Relaxed crystal structures

Cu3Co9O16 (P-4m2), relaxed in r2SCAN+U:
{"group": "P-4m2", "cell": {"a": 5.836, "c": 7.64}, "sites": [["Co", "1a", 0, 0, 0], ["Cu", "1c", 0.5, 0.5, 0.5], ["Cu", "2g", 0, 0.5, 0.7453], ["Co", "4j", 0.2508, 0, 0.6234], ["Co", "4k", 0.2504, 0.5, 0.1265], ["O", "4j", 0.2864, 0, 0.8687], ["O", "4j", 0.2104, 0, 0.3749], ["O", "4k", 0.2117, 0.5, 0.3756], ["O", "4k", 0.2874, 0.5, 0.877]]}

La2Cu2O5 (Pmmn), relaxed in r2SCAN+U:
{"group": "Pmmn", "origin": 2, "cell": {"a": 3.862, "b": 11.283, "c": 6.7}, "sites": [["La", "4e", 0.25, 0.0151, 0.2462], ["Cu", "2a", 0.25, 0.25, 0.5408], ["Cu", "2b", 0.25, 0.75, 0.8655], ["O", "2a", 0.25, 0.25, 0.2519], ["O", "4e", 0.25, 0.091, 0.5955], ["O", "4e", 0.25, 0.911, 0.9282]]}

Cu2O(SeO4) (C2/m), relaxed in r2SCAN+U:
{"group": "C2/m", "cell": {"a": 9.476, "b": 6.396, "c": 7.856, "beta": 121.6}, "sites": [["Cu", "4e", 0.25, 0.25, 0], ["Cu", "4i", 0.0637, 0, 0.2088], ["Se", "4i", 0.1002, 0.5, 0.3165], ["O", "4i", 0.1527, 0, 0.0258], ["O", "4i", 0.2014, 0.5, 0.2008], ["O", "4i", 0.286, 0, 0.4393], ["O", "8j", 0.9787, 0.2895, 0.2529]]}
